Relaxed structures: amorphous Si60Al40 oxynitride with 60% N

A learned potential made each cell by melting and quenching, and DFT then relaxed it at 0 K.

A cell of the glass, with its volume free (Al17N35O23Si25), relaxed in r2SCAN+rVV10:
100
Lattice="10.4221 0 0 0 10.4221 0 0 0 10.4221" pbc="T T T"
N 2.901 6.479 0.019
O 7.537 4.47 0.089
N 3.193 9.191 0.056
O 2.265 2.138 0.186
Al 8.274 6.205 0.341
N 10.073 2.371 0.652
Al 10.132 9.315 0.716
Al 8.342 2.954 0.815
Al 2.517 4.842 0.789
Si 2.56 7.875 0.91
N 0.788 7.678 0.952
N 5.805 9.771 1.012
O 7.143 1.575 1.092
N 8.249 9.379 1.24
Si 4.149 9.731 1.359
Si 2.908 2.175 1.668
N 3.687 3.671 1.655
O 0.78 10.216 1.717
Si 7.108 0.098 1.869
N 1.063 5.028 1.939
N 8.906 6.562 2.03
N 3.483 0.632 2.119
Si 0.198 6.568 2.198
N 3.471 8.357 2.412
O 8.524 3.316 2.594
O 4.403 5.982 2.673
Si 1.854 0.287 2.781
N 1.653 2.026 2.914
Al 10.207 2.521 2.973
Si 4.263 4.417 3.038
Al 7.954 7.873 2.953
O 6.187 7.779 3.232
O 7.046 0.266 3.446
Si 4.64 7.425 3.352
O 5.735 3.94 3.476
Si 1.321 5.024 3.672
Al 7.408 3.758 3.85
N 1.041 6.749 3.761
N 9.59 1.066 4.217
Al 2.148 8.135 4.182
N 1.645 9.879 4.247
N 0.257 3.847 4.311
N 2.938 4.461 4.279
O 8.653 8.332 4.431
Al 2.45 2.521 4.56
Si 7.969 0.856 4.7
O 4.033 1.927 4.724
O 7.102 2.316 4.879
N 3.824 7.399 5.023
Si 0.425 0.258 5.202
O 7.581 4.893 5.291
Al 5.41 2.493 5.479
N 1.226 1.723 5.813
Al 3.529 5.481 5.768
Si 0.28 3.189 5.871
O 5.106 4.289 5.98
N 7.722 0.02 6.135
Al 8.74 8.879 6.05
O 5.304 9.551 6.32
Si 6.323 5.295 6.351
O 9.191 3.124 6.502
Si 4.7 8.059 6.506
N 10.357 9.645 6.474
N 5.935 6.875 6.632
O 1.295 4.088 6.742
Si 8.681 4.646 6.7
N 9.785 5.798 6.697
O 5.618 1.556 7.057
Si 6.432 10.414 7.178
N 3.169 5.603 7.521
Al 1.825 1.472 7.576
O 8.397 7.832 7.558
N 3.167 2.738 7.845
N 7.275 4.854 7.761
Si 9.754 6.863 7.917
Si 2.33 4.242 7.98
N 2.111 10.155 7.98
N 4.141 8.187 8.131
Si 0.594 9.374 8.053
Al 6.895 6.979 8.238
Si 4.556 2.047 8.37
N 0.73 7.694 8.361
N 0.461 2.119 8.6
Si 3.43 9.598 8.834
Al 3.926 6.517 8.888
N 6.792 10.076 8.865
O 4.344 0.571 9.025
Si 6.411 4.326 9.242
O 5.408 5.589 9.231
O 8.267 1.988 9.349
N 5.686 2.816 9.35
N 10.031 10.018 9.424
Si 9.743 1.271 9.488
O 9.566 6.13 9.497
N 1.548 4.473 9.574
Al 6.7 1.308 9.741
Al 0.992 6.478 9.76
Si 0.932 2.899 10.023
N 7.127 7.405 9.982
Si 6.999 9.029 10.283

A cell of the glass, with its volume free (Al16N34O23Si25), relaxed in r2SCAN+rVV10:
98
Lattice="10.2639 0 0 0 10.2639 0 0 0 10.2639" pbc="T T T"
N 7.462 5.267 0.007
N 5.77 7.688 0.04
O 4.9 0.274 0.195
Si 2.183 2.801 0.175
Si 4.952 3.171 0.492
N 0.154 7.114 0.533
N 2.402 8.919 0.459
N 1.45 1.312 0.582
Al 9.253 5.576 0.551
Al 4.29 8.981 0.623
N 4.844 4.913 0.679
Si 3.169 5.446 0.697
Si 9.291 8.366 0.704
Al 9.821 1.5 0.976
O 9.975 9.864 0.973
N 2.323 4.069 1.399
O 7.088 0.965 1.456
Al 1.435 9.954 1.647
O 3.16 6.571 1.826
Al 6.338 7.731 1.811
N 8.089 8.126 1.871
N 5.122 2.786 2.11
O 9.216 4.794 2.112
N 4.857 8.843 2.411
Al 5.376 4.584 2.612
Si 6.4 1.819 2.693
N 9.858 2.185 2.712
N 5.791 6.362 2.991
O 7.316 3.156 3.097
Si 8.914 3.562 3.066
Si 2.343 4.128 3.173
Al 4.02 7.294 3.159
O 0.048 7.826 3.198
N 1.302 0.045 3.389
Si 8.752 8.246 3.439
Si 0.688 1.569 3.83
O 3.911 4.64 3.846
N 1.321 5.266 3.816
Si 5.152 9.668 3.87
N 6.083 0.762 3.952
N 2.152 2.59 3.981
O 8.68 9.788 3.996
Si 1.115 6.946 4.108
N 2.566 7.858 4.1
O 3.623 0.239 4.486
Si 2.219 9.439 4.489
Si 6.341 6.76 4.587
N 7.985 7.239 4.614
O 9.106 3.937 4.675
N 5.369 8.25 4.904
Si 3.316 1.915 5.068
Al 0.209 4.975 5.247
Si 8.791 0.173 5.509
N 10.248 1.313 5.453
N 4.719 2.723 5.516
Si 4.467 4.45 5.571
N 5.886 5.438 5.599
N 0.278 6.779 5.578
Al 6.028 1.327 5.77
Si 9.023 7.376 6.048
N 7.792 1.41 6.056
N 1.768 9.597 6.102
Al 8.883 2.862 6.249
O 2.332 1.965 6.526
N 9.049 9.062 6.507
Si 1.109 0.804 6.636
Si 5.197 8.636 6.606
O 5.184 10.252 6.571
N 0.211 4.027 6.81
N 3.281 4.863 6.786
Al 6.844 5.382 7.238
N 8.507 6.294 7.24
N 3.789 7.761 7.254
Al 1.934 3.701 7.395
O 6.449 8.094 7.447
Si 2.499 8.84 7.469
N 7.94 3.84 7.648
Si 9.349 4.909 7.824
Si 3.798 6.117 7.939
O 0.434 0.56 8.134
Al 9.816 9.121 8.118
O 3.059 10.169 8.259
N 5.386 5.636 8.381
N 1.172 8.318 8.46
O 1.635 3.277 9.021
Al 6.905 8.622 9.019
O 7.077 0.096 9.104
O 9.873 4.882 9.334
Al 1.837 0.098 9.44
O 8.682 8.51 9.409
Al 7.818 3.544 9.486
N 2.752 6.217 9.465
O 6.222 2.566 9.842
Si 5.957 5.926 9.943
Si 1.582 7.502 9.918
O 3.728 2.552 9.964
Si 6.358 0.902 10.245
O 8.856 2.382 10.192

A cell of the glass, with its volume free (Al17N35O23Si25), relaxed in r2SCAN+rVV10:
100
Lattice="10.4854 0 0 0 10.4854 0 0 0 10.4854" pbc="T T T"
Si 3.764 9.452 0
O 5.542 5.569 0.125
N 0.65 6.916 0.137
Al 0.019 2.59 0.208
Si 0.767 8.678 0.182
O 2.191 9.448 0.674
Al 8.09 0.589 0.797
Al 9.497 6.401 0.89
O 8.894 2.195 1.067
O 6.988 8.356 1.119
N 6.422 3.115 1.278
O 10.246 9.239 1.342
Si 2.399 2.298 1.527
N 3.61 3.574 1.638
N 4.53 9.546 1.55
N 8.417 4.932 1.695
O 0.877 2.816 1.781
Si 7.991 3.29 1.96
Si 6.081 9.241 2.163
O 3.463 6.468 2.256
N 7.397 0.06 2.494
Si 5.181 3.169 2.463
Al 2.849 9.734 2.457
N 9.744 6.881 2.603
N 2.571 1.081 2.718
Si 3.492 4.948 2.833
Al 10.371 8.524 2.976
Si 8.967 5.614 3.345
N 5.315 1.784 3.425
O 5.026 4.532 3.352
N 1.674 8.636 3.384
N 7.88 2.785 3.552
Al 2.3 6.874 3.593
Si 6.929 1.397 3.683
N 6.294 8.642 3.738
N 2.143 5.007 3.798
Al 1.377 1.824 4.016
O 9.844 4.36 4.131
Si 7.685 9.561 4.137
Al 3.843 1.156 4.221
O 3.771 9.858 4.465
N 9.264 8.931 4.578
N 10.301 1.33 4.651
N 8.234 6.257 4.824
Al 9.2 2.768 4.875
Al 4.93 8.373 4.918
Al 0.837 4.967 5.005
N 7.39 0.492 5.075
N 2.755 2.216 5.149
O 0.437 6.703 5.056
Al 2.318 8.913 5.142
N 3.302 7.343 5.179
O 5.503 6.353 5.271
Si 9.479 7.367 5.468
Al 10.174 10.36 5.746
Si 6.948 5.896 5.888
Si 4.069 6.109 6.13
O 3.61 4.579 6.364
N 1.146 9.427 6.369
Si 2.596 3.24 6.474
N 1.043 3.958 6.513
O 6.627 4.427 6.507
O 5.465 8.944 6.48
N 8.491 2.611 6.645
Si 7.79 1.031 6.71
N 7.177 6.931 7.235
N 9.734 7.588 7.193
N 9.044 0.004 7.283
O 6.428 1.083 7.57
Si 7.746 3.843 7.579
Si 5.827 7.877 7.637
Si 0.744 8.373 7.618
N 8.985 5.024 7.673
N 4.508 6.745 7.674
O 2.778 2.347 7.859
Al 10.454 4.036 7.915
O 1.878 7.252 8.005
Si 8.63 6.611 8.061
Al 5.811 0.073 8.813
Si 3.278 6.867 8.792
Si 9.663 10.409 8.847
N 6.269 8.79 8.999
N 0.398 9.228 9.089
Si 3.444 1.785 9.225
N 4.036 0.178 9.315
N 7.331 3.687 9.264
O 10.047 1.317 9.558
N 4.667 2.867 9.64
N 2.864 5.416 9.599
N 0.291 4.181 9.768
N 8.282 6.83 9.845
O 3.698 7.991 9.843
Si 1.284 5.492 10.038
O 8.486 9.776 10.021
Si 6.257 2.646 10.083
Si 7.464 8.371 10.072
O 6.69 1.026 10.189
O 2.259 1.889 10.419
Al 4.218 4.498 10.389
Al 7.186 5.202 10.434

A cell of the glass, with its volume free (Al17N35O23Si25), relaxed in r2SCAN+rVV10:
100
Lattice="10.345 0 0 0 10.345 0 0 0 10.345" pbc="T T T"
Si 1.827 8.138 0.032
N 0.475 7.17 0.07
Si 0.269 0.278 0.198
N 8.356 7.329 0.16
N 6.687 1.192 0.345
Si 6.731 7.72 0.278
Al 7.957 9.957 0.296
Si 3.093 5.635 0.363
O 5.855 6.364 0.366
O 3.062 2.61 0.607
O 3.031 7.257 0.647
Si 7.182 2.92 0.861
N 1.585 9.656 0.854
O 0.147 1.845 1.018
Al 1.366 3.249 1.038
Si 9.641 6.881 1.25
N 5.759 3.779 1.337
Al 5.672 0.141 1.637
N 6.499 8.822 1.603
N 9.171 10.273 1.802
O 4.016 0.178 1.91
Al 4.068 3.35 1.896
N 3.662 5.227 2.032
Al 5.589 5.537 2.015
O 9.564 5.46 2.046
N 8.179 2.684 2.188
Si 2.533 10.1 2.22
Si 9.413 1.567 2.352
O 9.786 7.828 2.57
N 1.492 3.626 2.799
O 1.843 1.061 2.876
N 6.921 6.375 2.943
O 6.197 0.895 3.128
Si 6.601 8.02 3.162
O 2.564 8.863 3.249
Si 9.312 9.228 3.243
Al 2.188 5.263 3.282
Al 8.541 5.643 3.458
N 4.077 2.66 3.685
Si 2.172 2.417 3.761
Al 7.842 2.481 4.043
N 9.459 1.543 4.088
O 5.226 8.108 4.096
N 7.849 8.772 4.106
Si 5.177 1.38 4.27
N 1.544 6.718 4.398
N 0.213 9.51 4.414
O 8.047 4.212 4.465
Si 1.586 8.434 4.459
O 4.183 0.302 4.917
N 2.816 4.593 4.919
Si 4.308 3.894 5.029
O 5.685 4.755 4.953
Si 0.229 0.786 5.19
O 6.458 2.027 5.213
N 1.672 1.874 5.305
N 8.741 6.361 5.376
Si 7.954 7.947 5.628
Si 7.194 5.099 5.674
Si 2.499 6.038 5.682
Si 5.091 7.681 5.675
O 3.985 6.601 6.013
O 6.558 6.941 5.99
N 2.303 8.793 6.013
Si 3.634 9.908 6.289
N 4.303 2.904 6.374
Si 2.752 2.235 6.679
Al 10.06 6.36 6.652
N 4.991 8.971 6.75
N 10.191 0.598 6.85
Al 6.013 2.617 6.981
N 7.995 9.025 6.952
N 7.22 4.125 7.108
N 1.587 6.206 7.139
N 3.11 0.726 7.373
Si 1.659 8.014 7.441
N 10.261 8.076 7.568
Al 6.412 9.484 7.73
Si 9.449 9.649 7.675
O 6.331 0.975 7.909
N 1.898 3.158 7.888
Al 0.451 1.88 8.04
N 9.553 5.437 8.212
O 9.464 2.861 8.431
Si 8.414 4.09 8.41
Al 1.064 4.818 8.468
N 2.325 8.636 8.825
Al 2.8 0.048 9.026
O 5.021 2.77 8.984
Al 9.553 7.123 9.114
Al 3.229 3.457 9.301
O 1.275 0.994 9.367
Si 5.566 1.28 9.375
N 4.055 5.081 9.426
O 6.629 8.91 9.434
N 9.36 10.073 9.423
O 4.415 0.226 9.704
N 7.481 3.928 9.821
Al 5.742 4.618 9.864
N 1.658 4.657 10.221

A cell of the glass, with its volume free (Al16N34O23Si25), relaxed in r2SCAN+rVV10:
98
Lattice="10.4271 0 0 0 10.4271 0 0 0 10.4271" pbc="T T T"
Si 8.474 2.708 0.19
Al 3.078 0.286 0.324
N 2.345 1.949 0.307
O 9.201 5.684 0.343
Al 1.204 7.99 0.322
Si 8.904 9.242 0.418
O 7.072 1.778 0.474
N 2.652 8.982 0.508
O 5.061 3.509 0.559
N 7.825 7.943 0.588
Si 0.428 5.578 0.729
Si 0.845 2.329 0.907
O 4.353 6.355 0.975
N 4.88 0.759 1.197
Si 5.744 2.31 1.317
N 0.605 4.009 1.338
Al 8.92 6.979 1.636
O 8.474 3.426 1.664
N 0.376 7.036 1.774
N 9.1 9.841 1.951
N 0.163 1.86 2.493
Si 9.893 3.42 2.568
Si 4.474 6.397 2.591
Si 10.141 0.258 2.909
Si 4.774 0.923 3.03
N 5.806 2.389 2.994
Al 1.622 7.509 3.139
O 1.153 9.854 3.064
N 3.447 7.642 3.182
N 4.198 4.863 3.304
O 8.646 6.446 3.293
N 5.898 7.168 3.286
O 3.389 1.443 3.656
O 1.508 5.704 3.661
Si 5.46 3.856 3.834
N 5.328 9.99 3.889
O 9.765 4.173 3.951
Si 4.775 8.323 3.993
Al 10.226 5.851 4.229
Si 7.191 6.475 4.165
N 6.766 4.842 4.473
Al 2.827 4.962 4.528
N 0.794 7.906 4.776
Al 0.988 9.725 4.8
N 9.674 0.137 4.859
Al 3.028 1.783 5.338
O 4.995 3.415 5.39
O 2.254 3.483 5.41
N 7.755 7.456 5.449
Al 8.452 9.248 5.423
Si 5.329 10.014 5.632
N 4.701 8.413 5.746
O 2.891 6.308 5.949
N 1.634 0.631 5.96
Si 6.194 4.384 6.039
O 0.332 5.72 6.006
Si 1.374 7.08 6.122
O 6.931 10.072 6.172
N 4.44 0.854 6.3
Si 10.277 1.08 6.446
Al 0.93 4.061 6.525
N 10.09 2.794 6.787
O 7.28 3.477 6.766
O 5.577 5.627 6.836
Al 4.43 6.95 6.837
Si 7.916 7.413 7.163
N 8.96 8.846 7.217
N 1.386 8.196 7.445
Al 2.084 10.074 7.53
N 8.517 1.1 7.598
Si 8.515 2.843 7.58
O 1.814 4.701 7.863
O 8.541 6.125 7.889
Si 7.463 9.977 7.9
N 0.333 0.162 8.045
Si 4.552 0.937 7.977
N 6.769 8.259 8.159
Si 10.382 8.839 8.174
O 4.26 2.393 8.541
O 6.046 0.454 8.554
N 3.838 6.902 8.703
N 3.479 10.248 8.733
Si 2.447 5.736 8.874
Si 9.493 0.753 9.062
N 8.271 3.54 9.163
Al 8.077 5.331 9.377
O 3.581 4.712 9.595
Al 3.805 8.586 9.601
N 8.116 10.225 9.653
N 6.396 6.016 9.763
Si 6.684 7.722 9.801
Si 4.765 5.842 9.931
N 10.234 8.729 9.852
Al 3.645 3.012 10.026
N 1.405 6.279 10.004
N 9.916 1.798 10.311
O 5.5 8.833 10.268
Al 6.311 0.1 10.375

A cell of the glass, with its volume free (Al17N35O23Si25), relaxed in r2SCAN+rVV10:
100
Lattice="10.5402 0 0 0 10.5402 0 0 0 10.5402" pbc="T T T"
N 4.31 8.762 0.184
N 9.094 10.245 0.161
Si 7.731 5.568 0.346
Si 0.322 10.453 0.399
N 9.26 3.334 0.557
N 6.588 6.817 0.734
N 1.541 9.27 0.74
Si 6.867 3.122 0.815
N 1.304 4.298 0.829
Si 10.197 4.712 0.832
Si 1.707 2.556 0.88
O 5.192 3.149 0.98
N 0.482 1.389 1.21
N 7.444 1.634 1.154
Al 5.311 5.382 1.233
Al 2.272 5.875 1.158
N 6.579 9.324 1.214
Si 7.752 0.011 1.276
Al 9.329 1.934 1.832
N 7.107 4.599 1.757
Al 4.65 9.644 1.837
O 2.819 2.585 2.061
O 3.878 5.873 2.124
Al 7.472 7.857 2.085
O 4.738 0.79 2.202
Si 4.39 2.333 2.191
Si 1.819 8.697 2.383
O 9.804 5.175 2.498
N 1.412 6.943 2.473
N 9.254 7.775 2.534
N 8.554 10.509 2.803
N 3.44 8.726 2.865
Si 10.383 6.635 3.098
Al 8.216 4.277 3.233
Si 9.621 9.249 3.286
N 0.745 9.519 3.364
N 9.118 2.702 3.463
O 4.833 3.276 3.464
Al 3.587 7.054 3.55
O 6.75 7.885 3.589
Al 7.909 0.035 4.584
N 7.866 4.963 4.849
Si 4.131 3.251 4.935
Si 9.698 2.258 4.956
O 2.53 3.303 4.989
O 2.61 6.219 4.959
N 10.281 6.466 4.96
N 4.831 7.261 5.038
Si 6.207 8.27 5.044
N 9.297 9.373 5.004
Al 0.594 9.963 5.135
N 6.248 10.025 5.073
N 0.403 1.208 5.376
O 4.575 1.782 5.443
Si 9.381 5.055 5.588
O 8.28 1.531 5.719
O 10.217 3.648 5.763
O 4.569 4.607 5.76
Al 1.654 2.28 6.024
Si 4.002 6.148 5.957
Al 1.309 6.887 5.982
Al 9.164 7.818 5.954
Si 5.254 0.45 6.07
Al 7.106 5.797 6.33
N 7.304 7.664 6.272
N 1.387 8.748 6.332
O 4.189 9.974 6.659
O 8.822 5.593 7.039
Al 3.14 8.746 7.142
O 6.17 1.185 7.234
Si 7.761 1.164 7.312
N 3.446 6.857 7.409
N 2.455 1.782 7.552
O 1.007 6.137 7.642
O 6.127 5.303 7.658
N 8.345 10.208 7.803
N 9.598 7.861 7.924
Al 7.794 8.494 7.926
Al 0.538 8.994 8.037
Si 2.447 6.027 8.545
Al 9.871 6.028 8.507
N 8.549 1.942 8.63
O 4.785 3.121 8.594
O 2.602 4.414 8.577
Si 3.163 2.896 8.689
O 9.992 4.227 8.686
N 2.422 9.452 8.726
Si 2.006 0.703 8.816
Si 5.651 4.469 8.929
O 6.512 8.304 9.024
N 0.349 0.159 9.075
Si 9.153 0.381 9.107
Si 8.867 3.386 9.431
N 7.179 4.093 9.793
N 2.52 1.926 9.994
N 2.303 6.837 10.038
O 4.843 5.293 10.061
Si 2.712 8.536 10.184
N 9.331 5.978 10.481
Si 5.911 8.29 10.486
